Relaxed structures from a DFT study of an adatom of Ag on free-standing monolayer phosphorene

They can include metastable forms and reference structures, such as a clean host or a free molecule. Learned potentials proposed many of the starting structures, and made any amorphous part.

A slab (AgP144, charge -1), relaxed in rev-vdW-DF2:
145
Lattice="19.8523 0 0 0 27.2467 0 0 0 18" pbc="T T F"
P 0 22.279 7.144
P 0 26.868 7.141
P 1.65 2.678 7.23
P 18.202 2.678 7.232
P 0 4.172 7.249
P 3.314 4.161 7.237
P 16.539 4.161 7.239
P 1.65 7.199 7.235
P 4.964 7.199 7.247
P 14.889 7.199 7.248
P 18.202 7.199 7.235
P 0 8.695 7.236
P 3.306 8.688 7.242
P 16.546 8.688 7.242
P 1.652 11.738 7.226
P 4.962 11.739 7.235
P 8.273 11.738 7.245
P 11.58 11.738 7.246
P 14.89 11.739 7.236
P 18.2 11.738 7.226
P 0 13.231 7.22
P 3.306 13.23 7.225
P 6.618 13.23 7.236
P 9.926 13.231 7.242
P 13.235 13.23 7.237
P 16.546 13.23 7.226
P 1.654 16.28 7.212
P 4.965 16.284 7.224
P 8.274 16.288 7.234
P 11.578 16.288 7.235
P 14.888 16.284 7.225
P 18.198 16.28 7.212
P 0 17.773 7.202
P 3.308 17.774 7.213
P 6.618 17.779 7.23
P 9.926 17.784 7.238
P 13.235 17.779 7.231
P 16.544 17.774 7.214
P 1.67 20.806 7.204
P 4.96 20.845 7.234
P 14.892 20.844 7.234
P 18.182 20.805 7.204
P 3.295 22.329 7.247
P 16.557 22.329 7.247
P 1.634 25.372 7.18
P 4.944 25.368 7.248
P 14.908 25.368 7.249
P 18.218 25.372 7.18
P 3.287 26.861 7.229
P 16.566 26.861 7.23
P 8.271 2.647 7.269
P 11.582 2.647 7.27
P 4.953 2.653 7.257
P 14.899 2.653 7.259
P 6.614 4.137 7.267
P 9.926 4.14 7.268
P 13.239 4.137 7.268
P 8.27 7.192 7.26
P 11.582 7.192 7.26
P 6.62 8.69 7.252
P 9.926 8.682 7.257
P 13.233 8.689 7.253
P 8.27 20.842 7.25
P 11.582 20.841 7.25
P 6.615 22.333 7.255
P 9.926 22.335 7.257
P 13.237 22.333 7.255
P 8.27 25.365 7.26
P 11.582 25.365 7.261
P 6.609 26.852 7.256
P 9.926 26.86 7.265
P 13.244 26.853 7.257
P 0.001 0.52 9.298
P 0 18.546 9.342
P 3.305 18.55 9.349
P 16.547 18.55 9.349
P 0 23.006 9.3
P 1.619 24.527 9.338
P 18.233 24.526 9.338
P 3.288 0.369 9.382
P 6.605 0.379 9.388
P 9.926 0.379 9.396
P 13.247 0.379 9.39
P 16.564 0.369 9.384
P 1.696 1.936 9.387
P 4.944 1.864 9.393
P 8.265 1.869 9.397
P 11.587 1.869 9.398
P 14.908 1.863 9.394
P 18.157 1.935 9.388
P 0 4.943 9.395
P 3.304 4.933 9.378
P 6.609 4.926 9.393
P 9.926 4.925 9.393
P 13.243 4.926 9.394
P 16.549 4.933 9.38
P 1.656 6.43 9.377
P 4.957 6.423 9.381
P 8.268 6.415 9.389
P 11.584 6.415 9.39
P 14.895 6.423 9.382
P 18.197 6.43 9.378
P 0 9.474 9.373
P 3.305 9.473 9.374
P 6.612 9.474 9.379
P 9.926 9.473 9.382
P 13.24 9.474 9.379
P 16.547 9.473 9.375
P 1.653 10.967 9.365
P 4.958 10.967 9.369
P 8.27 10.965 9.376
P 11.583 10.965 9.376
P 14.895 10.967 9.37
P 18.2 10.966 9.365
P 0 14.017 9.354
P 3.304 14.017 9.356
P 6.613 14.016 9.363
P 9.926 14.019 9.368
P 13.239 14.016 9.364
P 16.548 14.017 9.357
P 1.652 15.51 9.351
P 4.959 15.509 9.356
P 8.268 15.508 9.363
P 11.584 15.508 9.363
P 14.894 15.509 9.357
P 18.2 15.51 9.351
P 6.609 18.559 9.361
P 9.926 18.559 9.367
P 13.243 18.559 9.361
P 1.65 20.038 9.35
P 4.953 20.048 9.36
P 8.267 20.049 9.373
P 11.585 20.049 9.373
P 14.899 20.048 9.36
P 18.203 20.039 9.35
P 3.32 23.071 9.4
P 6.604 23.108 9.389
P 9.926 23.1 9.388
P 13.248 23.108 9.39
P 16.533 23.071 9.4
P 4.946 24.601 9.387
P 8.267 24.592 9.391
P 11.585 24.592 9.391
P 14.906 24.6 9.388
Ag 19.85 25.89 10.859
